Relaxed structures from a DFT study of these cases:
- tricarbonyl(trimethylenemethane)ruthenium adsorbed on a full inhibitor layer of butanal (bound by butanal → C4H7O* + ½ H2; 5.6 per nm²) on bare TiN(100)
- the reaction Ru(tmm)(CO)3 → Ru(tmm)(CO)2* + CO* (Ru(tmm)(CO)3 = tricarbonyl(trimethylenemethane)ruthenium) at a full inhibitor layer of butanal (bound by butanal → C4H7O* + ½ H2; 5.6 per nm²) on bare TiN(100)
- the reaction [C4H7O]* + Ru(tmm)(CO)3 → [C4H7O]Ru(tmm)(CO)2* + CO (Ru(tmm)(CO)3 = tricarbonyl(trimethylenemethane)ruthenium) at a full inhibitor layer of butanal (bound by butanal → C4H7O* + ½ H2; 5.6 per nm²) on bare TiN(100)
- tricarbonyl(trimethylenemethane)ruthenium adsorbed on a full inhibitor layer of butanal (bound by butanal → C4H7O* + ½ H2; 5.6 per nm²), less one molecule per cell, on bare TiN(100)
- the reaction [C4H7O]* + Ru(tmm)(CO)3 → [C4H7O]Ru(tmm)(CO)2* + CO (Ru(tmm)(CO)3 = tricarbonyl(trimethylenemethane)ruthenium) at a full inhibitor layer of butanal (bound by butanal → C4H7O* + ½ H2; 5.6 per nm²), less one molecule per cell, on bare TiN(100)
- the reaction Ru(tmm)(CO)3 → Ru(tmm)(CO)2* + CO* (Ru(tmm)(CO)3 = tricarbonyl(trimethylenemethane)ruthenium) at a full inhibitor layer of butanal (bound by butanal → C4H7O* + ½ H2; 5.6 per nm²), less one molecule per cell, on bare TiN(100)

They can include metastable forms and reference structures, such as a clean host or a free molecule. Learned potentials proposed many of the starting structures, and made any amorphous part.

A slab (C47H76N80O13RuTi80), relaxed in r2SCAN+rVV10 with the first 80 atoms held:
297
Lattice="13.3585 0 0 0 13.3585 0 0 0 30" pbc="T T F"
N 0 0 6
N 6.679 0 6
Ti 4.676 0.668 6
Ti 11.355 0.668 6
N 2.672 1.336 6
N 9.351 1.336 6
Ti 0.668 2.004 6
Ti 7.347 2.004 6
N 5.343 2.672 6
N 12.023 2.672 6
Ti 3.34 3.34 6
Ti 10.019 3.34 6
N 1.336 4.008 6
N 8.015 4.008 6
Ti 6.011 4.676 6
Ti 12.691 4.676 6
N 4.008 5.343 6
N 10.687 5.343 6
Ti 2.004 6.011 6
Ti 8.683 6.011 6
N 0 6.679 6
N 6.679 6.679 6
Ti 4.676 7.347 6
Ti 11.355 7.347 6
N 2.672 8.015 6
N 9.351 8.015 6
Ti 0.668 8.683 6
Ti 7.347 8.683 6
N 5.343 9.351 6
N 12.023 9.351 6
Ti 3.34 10.019 6
Ti 10.019 10.019 6
N 1.336 10.687 6
N 8.015 10.687 6
Ti 6.011 11.355 6
Ti 12.691 11.355 6
N 4.008 12.023 6
N 10.687 12.023 6
Ti 2.004 12.691 6
Ti 8.683 12.691 6
Ti 0 0 8.112
Ti 6.679 0 8.112
N 4.676 0.668 8.112
N 11.355 0.668 8.112
Ti 2.672 1.336 8.112
Ti 9.351 1.336 8.112
N 0.668 2.004 8.112
N 7.347 2.004 8.112
Ti 5.343 2.672 8.112
Ti 12.023 2.672 8.112
N 3.34 3.34 8.112
N 10.019 3.34 8.112
Ti 1.336 4.008 8.112
Ti 8.015 4.008 8.112
N 6.011 4.676 8.112
N 12.691 4.676 8.112
Ti 4.008 5.343 8.112
Ti 10.687 5.343 8.112
N 2.004 6.011 8.112
N 8.683 6.011 8.112
Ti 0 6.679 8.112
Ti 6.679 6.679 8.112
N 4.676 7.347 8.112
N 11.355 7.347 8.112
Ti 2.672 8.015 8.112
Ti 9.351 8.015 8.112
N 0.668 8.683 8.112
N 7.347 8.683 8.112
Ti 5.343 9.351 8.112
Ti 12.023 9.351 8.112
N 3.34 10.019 8.112
N 10.019 10.019 8.112
Ti 1.336 10.687 8.112
Ti 8.015 10.687 8.112
N 6.011 11.355 8.112
N 12.691 11.355 8.112
Ti 4.008 12.023 8.112
Ti 10.687 12.023 8.112
N 2.004 12.691 8.112
N 8.683 12.691 8.112
N 6.678 -0.001 10.233
Ti 4.666 0.651 10.226
Ti 11.369 0.659 10.217
N 2.674 1.34 10.231
N 9.354 1.332 10.242
Ti 0.669 1.984 10.219
Ti 7.351 2.024 10.214
N 5.339 2.666 10.246
N 12.022 2.677 10.224
Ti 3.347 3.363 10.218
Ti 10.002 3.353 10.207
N 1.328 4.005 10.249
Ti 6.015 4.668 10.231
Ti 12.68 4.712 10.208
Ti 2.014 6.011 10.239
Ti 8.708 6.007 10.227
Ti 4.67 7.343 10.231
Ti 11.356 7.356 10.229
Ti 0.642 8.668 10.229
Ti 7.353 8.71 10.228
Ti 3.37 10.029 10.224
Ti 10.031 9.996 10.227
N 1.339 10.676 10.24
Ti 6.007 11.333 10.213
Ti 12.689 11.36 10.229
N 10.684 12.016 10.234
Ti 1.99 12.69 10.223
Ti 8.678 12.674 10.218
N 8.012 4.013 10.265
N 4.011 5.346 10.268
N 10.688 5.351 10.259
N 0.004 6.684 10.276
N 6.688 6.683 10.26
N 2.667 8.023 10.263
N 9.35 8.013 10.274
N 5.347 9.343 10.269
N 12.025 9.352 10.272
N 8.021 10.689 10.266
N 4.006 12.024 10.26
N 0 13.354 10.263
Ti 6.67 0.007 12.206
Ti 2.662 1.328 12.212
Ti 12.036 2.651 12.194
N 12.678 4.656 12.236
Ti 1.328 10.7 12.218
Ti 10.695 12.041 12.216
N 4.672 0.678 12.337
N 11.352 0.674 12.332
Ti 9.344 1.335 12.301
N 0.665 2.001 12.333
N 7.33 1.978 12.296
Ti 5.339 2.68 12.306
N 3.311 3.322 12.3
N 10.048 3.334 12.255
Ti 1.331 4.01 12.298
N 6.042 4.676 12.318
N 2.032 6.01 12.323
N 8.675 5.988 12.289
Ti 6.673 6.672 12.267
N 4.68 7.326 12.311
N 11.361 7.353 12.314
Ti 2.69 8.014 12.309
N 0.674 8.691 12.349
N 7.333 8.694 12.293
N 3.328 10.032 12.288
N 10.026 10.036 12.306
N 6.014 11.368 12.301
N 12.694 11.363 12.321
N 1.997 12.692 12.316
N 8.688 12.712 12.314
Ti 8.017 3.995 12.438
Ti 4.001 5.332 12.457
Ti 10.695 5.324 12.532
Ti 13.35 6.687 12.453
Ti 9.369 8.022 12.481
Ti 5.361 9.354 12.472
Ti 8.019 10.711 12.524
Ti 4.009 12.024 12.498
Ti 13.357 0.007 12.59
Ti 12.033 9.357 12.596
O 8.235 3.592 14.341
O 0.134 6.299 14.318
O 9.085 7.942 14.31
O 5.09 9.26 14.341
O 4.179 5.029 14.357
O 10.739 5.285 14.351
O 11.956 9.373 14.413
O 7.964 10.853 14.355
O 3.955 12.083 14.367
O 13.339 13.341 14.414
H 3.855 2.421 14.726
C 9.177 2.752 14.697
H 12.784 3.778 14.663
H 8.16 0.877 14.77
C 9.113 1.392 14.814
C 5.043 4.143 14.823
C 0.857 5.303 14.786
H 3.471 7.124 14.825
C 4.844 2.808 14.948
H 10.144 3.216 14.905
C 0.465 4.004 14.891
H 2.964 0.406 14.999
H 6.495 1.443 15
C 7.963 7.872 15.019
C 3.929 9.191 14.96
H 6.003 4.553 15.136
H 1.866 5.562 15.123
C 3.113 8.116 15.094
H 10.333 13.001 15.079
H 1.272 2.043 15.214
H 6.466 11.973 15.216
H 11.186 1.159 15.268
H 7.816 5.777 15.273
H 7.526 8.837 15.265
H 0.93 11.085 15.279
C 3.507 12.869 15.33
H 3.602 10.139 15.392
C 7.346 11.352 15.422
C 10.237 0.658 15.487
C 7.359 6.749 15.455
H 1 7.916 15.471
C 10.649 5.684 15.617
C 11.379 9.656 15.579
H 10.78 10.57 15.586
C 5.791 1.907 15.698
C 1.226 3.016 15.718
H 10.265 6.693 15.743
C 0.007 12.905 15.675
H 2.252 3.37 15.851
C 1.905 8.257 15.977
H 5.21 1.076 16.095
H 5.335 6.327 16.092
C 0.521 11.732 16.055
H 1.763 9.321 16.174
H 12.944 0.244 16.395
C 6.221 6.873 16.426
H 7.244 3.335 16.49
H 11.389 3.928 16.497
H 5.924 7.924 16.474
H 12.083 7.98 16.606
C 3.672 12.659 16.643
C 10.993 4.925 16.665
C 11.491 8.891 16.671
C 7.729 11.072 16.674
C 6.569 2.554 16.839
H 8.572 10.399 16.805
C 10.013 0.575 16.996
H 12.904 2.45 16.986
H 4.187 11.76 16.974
C 0.565 2.831 17.088
H 9.07 0.069 17.212
H 3.048 1.25 17.191
H 2.161 6.45 17.168
C 2.044 7.526 17.313
H 9.964 1.579 17.426
H 7.175 1.804 17.355
H 10.814 0.022 17.49
H 0.261 10.208 17.484
C 0.621 11.242 17.46
H 5.881 2.996 17.563
H 0.505 3.786 17.618
H 6.308 12.338 17.613
C 3.197 0.276 17.671
H 1.119 2.122 17.704
O 3.662 4.345 17.699
H 1.685 11.18 17.731
H 6.867 5.327 17.82
C 6.606 6.388 17.825
H 1.158 7.685 17.935
H 2.92 7.88 17.867
H 5.509 9.982 17.948
C 7.013 11.549 17.891
H 9.852 8.594 18.001
C 10.78 9.185 17.955
H 10.464 10.234 17.968
C 10.858 5.367 18.082
H 10.36 6.341 18.112
H 2.216 13.337 18.059
H 7.47 6.942 18.203
H 12.145 11.968 18.345
H 5.131 0.793 18.534
H 9.082 4.206 18.534
H 11.852 5.512 18.528
H 5.774 6.529 18.521
C 13.222 12.049 18.505
H 0.123 13.11 18.489
C 6.273 10.411 18.601
H 7.725 11.999 18.595
C 3.302 4.335 18.786
C 4.152 0.428 18.853
H 10.594 3.391 18.942
C 10.087 4.359 18.935
H 6.965 9.606 18.864
H 11.907 7.821 19.209
C 11.607 8.869 19.199
H 12.516 9.47 19.239
H 4.301 12.828 19.356
H 5.792 10.757 19.519
H 0.079 11.678 19.508
H 3.755 1.133 19.584
H 9.999 4.697 19.97
H 11.036 9.062 20.11
O 0.902 1.924 20.498
C 1.592 2.837 20.526
C 1.44 5.695 20.494
O 0.65 6.523 20.472
Ru 2.778 4.333 20.622
H 5.405 3.223 20.746
H 5.29 5.687 20.695
C 4.557 3.228 21.419
C 4.444 5.637 21.368
H 4.108 6.578 21.786
H 4.311 2.279 21.88
C 4.227 4.435 22.111
C 3.005 4.392 22.853
H 2.725 3.468 23.345
H 2.639 5.304 23.306

A slab (C47H76N80O13RuTi80), relaxed in r2SCAN+rVV10 with the first 80 atoms held:
297
Lattice="13.3585 0 0 0 13.3585 0 0 0 30" pbc="T T F"
N 0 0 6
N 6.679 0 6
Ti 4.676 0.668 6
Ti 11.355 0.668 6
N 2.672 1.336 6
N 9.351 1.336 6
Ti 0.668 2.004 6
Ti 7.347 2.004 6
N 5.343 2.672 6
N 12.023 2.672 6
Ti 3.34 3.34 6
Ti 10.019 3.34 6
N 1.336 4.008 6
N 8.015 4.008 6
Ti 6.011 4.676 6
Ti 12.691 4.676 6
N 4.008 5.343 6
N 10.687 5.343 6
Ti 2.004 6.011 6
Ti 8.683 6.011 6
N 0 6.679 6
N 6.679 6.679 6
Ti 4.676 7.347 6
Ti 11.355 7.347 6
N 2.672 8.015 6
N 9.351 8.015 6
Ti 0.668 8.683 6
Ti 7.347 8.683 6
N 5.343 9.351 6
N 12.023 9.351 6
Ti 3.34 10.019 6
Ti 10.019 10.019 6
N 1.336 10.687 6
N 8.015 10.687 6
Ti 6.011 11.355 6
Ti 12.691 11.355 6
N 4.008 12.023 6
N 10.687 12.023 6
Ti 2.004 12.691 6
Ti 8.683 12.691 6
Ti 0 0 8.112
Ti 6.679 0 8.112
N 4.676 0.668 8.112
N 11.355 0.668 8.112
Ti 2.672 1.336 8.112
Ti 9.351 1.336 8.112
N 0.668 2.004 8.112
N 7.347 2.004 8.112
Ti 5.343 2.672 8.112
Ti 12.023 2.672 8.112
N 3.34 3.34 8.112
N 10.019 3.34 8.112
Ti 1.336 4.008 8.112
Ti 8.015 4.008 8.112
N 6.011 4.676 8.112
N 12.691 4.676 8.112
Ti 4.008 5.343 8.112
Ti 10.687 5.343 8.112
N 2.004 6.011 8.112
N 8.683 6.011 8.112
Ti 0 6.679 8.112
Ti 6.679 6.679 8.112
N 4.676 7.347 8.112
N 11.355 7.347 8.112
Ti 2.672 8.015 8.112
Ti 9.351 8.015 8.112
N 0.668 8.683 8.112
N 7.347 8.683 8.112
Ti 5.343 9.351 8.112
Ti 12.023 9.351 8.112
N 3.34 10.019 8.112
N 10.019 10.019 8.112
Ti 1.336 10.687 8.112
Ti 8.015 10.687 8.112
N 6.011 11.355 8.112
N 12.691 11.355 8.112
Ti 4.008 12.023 8.112
Ti 10.687 12.023 8.112
N 2.004 12.691 8.112
N 8.683 12.691 8.112
N 6.679 -0.001 10.231
Ti 4.667 0.651 10.218
Ti 11.37 0.657 10.221
N 2.674 1.341 10.227
N 9.354 1.331 10.24
Ti 0.668 1.985 10.22
Ti 7.349 2.025 10.21
N 5.339 2.667 10.24
N 12.022 2.675 10.224
Ti 3.346 3.364 10.212
Ti 10.003 3.352 10.208
N 1.327 4.007 10.248
Ti 6.016 4.672 10.234
Ti 12.678 4.709 10.208
Ti 2.013 6.014 10.241
Ti 8.705 6.004 10.23
Ti 4.67 7.341 10.234
Ti 11.356 7.355 10.228
Ti 0.645 8.67 10.231
Ti 7.352 8.708 10.233
Ti 3.369 10.03 10.23
Ti 10.032 9.999 10.228
N 1.339 10.677 10.24
Ti 6.005 11.334 10.215
Ti 12.689 11.36 10.231
N 10.685 12.016 10.235
Ti 1.993 12.689 10.223
Ti 8.679 12.672 10.217
N 8.012 4.013 10.265
N 4.011 5.347 10.269
N 10.687 5.35 10.26
N 0.003 6.684 10.273
N 6.689 6.684 10.266
N 2.669 8.023 10.265
N 9.35 8.012 10.272
N 5.347 9.342 10.269
N 12.025 9.352 10.273
N 8.02 10.688 10.267
N 4.007 12.025 10.264
N 0.001 13.354 10.266
Ti 6.673 0.003 12.201
Ti 2.663 1.333 12.206
Ti 12.034 2.648 12.195
N 12.676 4.652 12.237
Ti 1.331 10.701 12.217
Ti 10.697 12.041 12.219
N 4.675 0.681 12.317
N 11.353 0.672 12.345
Ti 9.337 1.334 12.295
N 0.666 2.002 12.33
N 7.326 1.981 12.287
Ti 5.341 2.675 12.301
N 3.309 3.322 12.285
N 10.044 3.328 12.261
Ti 1.329 4.014 12.302
N 6.041 4.674 12.324
N 2.029 6.012 12.328
N 8.679 5.983 12.287
Ti 6.674 6.669 12.29
N 4.678 7.321 12.314
N 11.359 7.352 12.317
Ti 2.688 8.009 12.326
N 0.674 8.695 12.348
N 7.333 8.699 12.291
N 3.33 10.047 12.285
N 10.027 10.035 12.305
N 6.012 11.371 12.306
N 12.695 11.365 12.322
N 2.003 12.694 12.319
N 8.686 12.707 12.312
Ti 8.018 3.992 12.44
Ti 13.341 6.69 12.437
Ti 4.004 5.328 12.451
Ti 10.692 5.314 12.545
Ti 9.379 8.021 12.46
Ti 5.362 9.361 12.452
Ti 8.02 10.711 12.538
Ti 4.01 12.051 12.545
Ti 0.006 0.011 12.6
Ti 12.033 9.361 12.6
O 0.092 6.309 14.313
O 9.099 7.922 14.3
O 5.075 9.205 14.335
O 0.03 0.007 14.422
O 8.227 3.586 14.351
O 4.159 4.958 14.352
O 10.73 5.243 14.362
O 11.955 9.372 14.417
O 7.976 10.825 14.368
O 3.988 12.16 14.385
H 7.93 0.929 14.704
H 3.749 2.315 14.706
C 9.113 2.684 14.702
H 12.881 3.729 14.681
C 8.932 1.332 14.788
C 4.989 4.028 14.78
C 0.864 5.348 14.763
C 3.854 9.176 14.822
C 4.75 2.692 14.889
H 10.106 3.077 14.934
C 0.55 4.027 14.873
H 3.403 7.099 14.935
C 7.939 7.811 14.933
C 3.027 8.116 15.027
H 9.919 12.807 15.015
H 5.977 4.379 15.087
H 1.866 5.649 15.083
H 7.81 5.706 15.127
H 3.455 10.153 15.084
H 7.467 8.757 15.184
H 5.685 0.811 15.311
H 10.958 0.843 15.253
H 1.448 2.12 15.3
C 7.327 6.665 15.301
H 0.874 8.063 15.286
C 9.955 0.457 15.449
H 6.635 11.95 15.443
C 7.461 11.237 15.523
C 10.636 5.579 15.645
C 11.4 9.569 15.612
C 3.48 12.47 15.576
H 2.625 13.152 15.56
C 5.662 1.832 15.711
H 6.672 2.236 15.66
C 1.413 3.136 15.713
H 2.43 3.527 15.701
H 10.794 10.476 15.69
C 13.238 13.279 15.745
H 10.192 6.557 15.821
C 1.769 8.387 15.817
H 5.302 6.23 15.944
H 1.678 9.474 15.938
H 0.058 11.211 15.876
H 13.083 0.877 16.24
C 6.196 6.752 16.286
H 11.496 3.834 16.429
H 5.91 7.802 16.392
C 13.264 12.133 16.43
H 12.146 7.841 16.514
C 11.046 4.797 16.653
C 11.552 8.742 16.652
H 8.691 10.045 16.697
C 7.895 10.786 16.706
H 4.77 11.253 16.671
C 3.94 11.955 16.725
C 9.708 0.361 16.954
H 1.71 6.647 17.121
H 8.666 0.107 17.153
C 5.221 1.787 17.176
C 0.929 3.095 17.162
C 1.797 7.733 17.198
H 4.171 1.501 17.267
H 13.282 2.679 17.257
H 9.916 1.322 17.433
H 10.335 12.951 17.413
O 3.643 4.861 17.484
H 5.344 2.774 17.629
H 0.891 4.109 17.565
H 6.836 5.12 17.579
C 6.622 6.192 17.645
H 5.817 1.066 17.743
H 2.731 7.956 17.721
H 1.599 2.497 17.787
H 0.967 8.087 17.813
H 6.558 11.935 17.9
C 13.037 12.012 17.902
H 2.464 12.862 17.947
H 7.531 6.687 17.999
C 10.884 8.951 17.974
H 10.477 9.967 18.026
C 7.338 11.177 18.031
C 10.926 5.164 18.093
H 10.014 8.282 18.055
H 12.099 11.463 18.059
C 3.356 12.239 18.067
H 10.396 6.117 18.182
H 5.983 9.489 18.227
H 2.334 10.329 18.253
H 0.448 11.357 18.322
H 12.198 0.615 18.355
H 5.84 6.339 18.393
H 9.207 3.909 18.522
H 11.925 5.319 18.524
H 0.578 0.503 18.607
C 3.366 4.907 18.593
H 8.121 11.644 18.642
H 4.063 12.824 18.672
C 12.997 13.312 18.694
C 6.785 9.969 18.792
C 3.016 10.957 18.828
H 10.762 3.146 18.874
C 10.211 4.09 18.913
H 7.569 9.222 18.942
H 3.916 10.368 19.017
H 12.195 7.674 19.138
C 11.803 8.693 19.167
H 12.657 9.373 19.163
H 6.397 10.255 19.772
H 2.552 11.175 19.793
H 12.826 13.106 19.752
H 10.13 4.379 19.963
H 11.27 8.82 20.111
H 4.767 2.734 20.243
O 0.182 3.724 20.369
C 1.222 4.203 20.377
H 5.838 4.947 20.418
Ru 2.98 4.949 20.463
C 2.443 6.787 20.552
O 2.136 7.886 20.642
C 4.05 3.052 20.989
C 5.096 5.218 21.158
H 3.401 2.28 21.385
H 5.266 6.149 21.686
C 4.363 4.179 21.812
C 3.299 4.626 22.658
H 2.635 3.89 23.092
H 3.431 5.541 23.221

A slab (C40H70N80O10Ti80), relaxed in r2SCAN+rVV10 with the first 80 atoms held:
280
Lattice="13.3585 0 0 0 13.3585 0 0 0 27.5" pbc="T T F"
N 0 0 6
N 6.679 0 6
Ti 4.676 0.668 6
Ti 11.355 0.668 6
N 2.672 1.336 6
N 9.351 1.336 6
Ti 0.668 2.004 6
Ti 7.347 2.004 6
N 5.343 2.672 6
N 12.023 2.672 6
Ti 3.34 3.34 6
Ti 10.019 3.34 6
N 1.336 4.008 6
N 8.015 4.008 6
Ti 6.011 4.676 6
Ti 12.691 4.676 6
N 4.008 5.343 6
N 10.687 5.343 6
Ti 2.004 6.011 6
Ti 8.683 6.011 6
N 0 6.679 6
N 6.679 6.679 6
Ti 4.676 7.347 6
Ti 11.355 7.347 6
N 2.672 8.015 6
N 9.351 8.015 6
Ti 0.668 8.683 6
Ti 7.347 8.683 6
N 5.343 9.351 6
N 12.023 9.351 6
Ti 3.34 10.019 6
Ti 10.019 10.019 6
N 1.336 10.687 6
N 8.015 10.687 6
Ti 6.011 11.355 6
Ti 12.691 11.355 6
N 4.008 12.023 6
N 10.687 12.023 6
Ti 2.004 12.691 6
Ti 8.683 12.691 6
Ti 0 0 8.112
Ti 6.679 0 8.112
N 4.676 0.668 8.112
N 11.355 0.668 8.112
Ti 2.672 1.336 8.112
Ti 9.351 1.336 8.112
N 0.668 2.004 8.112
N 7.347 2.004 8.112
Ti 5.343 2.672 8.112
Ti 12.023 2.672 8.112
N 3.34 3.34 8.112
N 10.019 3.34 8.112
Ti 1.336 4.008 8.112
Ti 8.015 4.008 8.112
N 6.011 4.676 8.112
N 12.691 4.676 8.112
Ti 4.008 5.343 8.112
Ti 10.687 5.343 8.112
N 2.004 6.011 8.112
N 8.683 6.011 8.112
Ti 0 6.679 8.112
Ti 6.679 6.679 8.112
N 4.676 7.347 8.112
N 11.355 7.347 8.112
Ti 2.672 8.015 8.112
Ti 9.351 8.015 8.112
N 0.668 8.683 8.112
N 7.347 8.683 8.112
Ti 5.343 9.351 8.112
Ti 12.023 9.351 8.112
N 3.34 10.019 8.112
N 10.019 10.019 8.112
Ti 1.336 10.687 8.112
Ti 8.015 10.687 8.112
N 6.011 11.355 8.112
N 12.691 11.355 8.112
Ti 4.008 12.023 8.112
Ti 10.687 12.023 8.112
N 2.004 12.691 8.112
N 8.683 12.691 8.112
N 6.679 -0.001 10.23
Ti 4.667 0.65 10.218
Ti 11.37 0.657 10.221
N 2.674 1.341 10.227
N 9.354 1.331 10.24
Ti 0.668 1.984 10.22
Ti 7.349 2.025 10.21
N 5.339 2.667 10.24
N 12.022 2.675 10.225
Ti 3.346 3.364 10.212
Ti 10.003 3.352 10.208
N 1.328 4.006 10.249
Ti 6.016 4.672 10.234
Ti 12.678 4.709 10.208
Ti 2.012 6.014 10.241
Ti 8.705 6.005 10.23
Ti 4.671 7.342 10.234
Ti 11.356 7.355 10.228
Ti 0.645 8.67 10.23
Ti 7.352 8.709 10.232
Ti 3.37 10.031 10.229
Ti 10.032 9.998 10.228
N 1.34 10.677 10.24
Ti 6.005 11.334 10.214
Ti 12.689 11.361 10.231
N 10.685 12.016 10.235
Ti 1.993 12.689 10.223
Ti 8.679 12.671 10.217
N 8.012 4.013 10.264
N 4.011 5.347 10.268
N 10.687 5.349 10.261
N 0.003 6.683 10.273
N 6.689 6.684 10.265
N 2.669 8.024 10.266
N 9.35 8.012 10.273
N 5.347 9.342 10.268
N 12.025 9.352 10.273
N 8.02 10.688 10.268
N 4.007 12.025 10.264
N 0.002 13.355 10.267
Ti 6.673 0.003 12.201
Ti 2.664 1.333 12.206
Ti 12.033 2.649 12.195
N 12.678 4.65 12.241
Ti 1.331 10.701 12.217
Ti 10.698 12.042 12.219
N 4.675 0.68 12.317
N 11.352 0.672 12.346
Ti 9.335 1.334 12.294
N 0.667 2.003 12.331
N 7.326 1.981 12.285
Ti 5.342 2.674 12.299
N 3.309 3.321 12.283
N 10.044 3.328 12.26
Ti 1.33 4.014 12.302
N 6.041 4.674 12.324
N 2.028 6.012 12.329
N 8.68 5.984 12.287
Ti 6.674 6.669 12.288
N 4.679 7.323 12.314
N 11.358 7.352 12.316
Ti 2.688 8.009 12.324
N 0.675 8.695 12.347
N 7.334 8.699 12.29
N 3.329 10.045 12.286
N 10.027 10.035 12.306
N 6.013 11.371 12.304
N 12.696 11.366 12.323
N 2.003 12.694 12.319
N 8.686 12.707 12.312
Ti 8.018 3.992 12.436
Ti 4.004 5.328 12.442
Ti 13.341 6.69 12.438
Ti 10.692 5.314 12.544
Ti 9.378 8.021 12.464
Ti 5.362 9.362 12.452
Ti 8.019 10.712 12.538
Ti 4.009 12.05 12.544
Ti 0.006 0.013 12.601
Ti 12.034 9.361 12.597
O 8.22 3.587 14.348
O 4.149 4.957 14.348
O 0.08 6.313 14.314
O 9.093 7.93 14.303
O 5.084 9.231 14.332
O 0.031 0.022 14.423
O 10.729 5.24 14.361
O 11.963 9.373 14.414
O 7.975 10.823 14.367
O 3.986 12.155 14.383
H 7.905 0.937 14.709
H 3.746 2.312 14.702
C 9.102 2.681 14.699
H 12.912 3.721 14.727
C 8.912 1.331 14.79
C 4.982 4.028 14.774
C 0.863 5.37 14.782
C 4.745 2.692 14.889
H 10.099 3.069 14.926
C 0.572 4.048 14.92
H 3.481 7.087 14.893
C 7.937 7.808 14.942
C 3.878 9.172 14.855
C 3.083 8.088 15.047
H 9.886 12.799 15.021
H 5.97 4.38 15.078
H 1.858 5.693 15.098
H 7.815 5.701 15.09
H 7.469 8.75 15.218
H 3.478 10.133 15.171
H 10.934 0.829 15.256
C 7.328 6.654 15.289
H 5.691 0.823 15.357
H 1.505 2.166 15.379
H 0.963 7.885 15.431
H 6.634 11.946 15.443
C 9.929 0.45 15.452
C 7.46 11.233 15.522
H 2.597 13.14 15.532
C 10.627 5.576 15.644
C 11.407 9.568 15.608
C 3.464 12.474 15.565
C 5.644 1.849 15.742
H 6.652 2.264 15.717
H 2.47 3.594 15.741
H 10.794 10.471 15.684
C 13.232 13.308 15.745
C 1.457 3.189 15.773
H 10.191 6.558 15.816
H 5.281 6.25 15.857
C 1.862 8.268 15.911
H 0.044 11.241 15.892
H 1.695 9.343 16.054
H 13.08 0.913 16.231
C 6.188 6.698 16.264
H 11.46 3.822 16.439
C 13.249 12.167 16.44
H 5.938 7.744 16.466
H 12.168 7.849 16.514
C 11.017 4.79 16.657
C 11.566 8.745 16.65
H 8.694 10.045 16.696
C 7.897 10.784 16.706
H 4.768 11.296 16.684
C 3.925 11.982 16.723
C 9.68 0.361 16.957
H 8.637 0.111 17.157
H 4.114 1.479 17.243
C 5.149 1.821 17.189
C 0.996 3.159 17.232
H 2.214 6.525 17.17
H 13.339 2.77 17.335
C 2.042 7.6 17.276
H 9.891 1.323 17.431
H 6.822 4.941 17.378
H 10.304 12.951 17.419
H 5.199 2.824 17.621
H 1 4.17 17.647
C 6.559 5.986 17.566
H 5.757 1.149 17.801
H 1.658 2.535 17.838
H 2.902 8.016 17.806
H 1.154 7.735 17.9
H 6.57 11.942 17.904
C 13.012 12.056 17.91
H 2.434 12.89 17.928
H 7.426 6.459 18.036
C 10.905 8.956 17.974
H 10.498 9.972 18.027
C 7.337 11.171 18.031
C 10.872 5.158 18.094
H 10.036 8.287 18.064
H 12.077 11.503 18.066
C 3.327 12.27 18.058
H 10.364 6.123 18.171
H 5.947 9.51 18.209
H 2.299 10.364 18.24
H 12.163 0.658 18.336
H 5.73 6.002 18.278
H 0.424 11.409 18.341
H 9.11 3.947 18.475
H 11.863 5.288 18.549
H 0.541 0.555 18.603
H 8.125 11.621 18.65
C 12.962 0.004 18.689
H 4.027 12.856 18.668
C 6.763 9.964 18.776
C 2.982 10.988 18.818
H 10.633 3.143 18.866
C 10.107 4.101 18.892
H 7.53 9.197 18.912
H 3.881 10.398 19.005
H 12.213 7.673 19.13
H 12.7 9.366 19.127
C 11.837 8.698 19.155
H 12.784 13.167 19.748
H 6.386 10.244 19.763
H 2.519 11.209 19.782
H 10.001 4.393 19.939
H 11.322 8.843 20.107
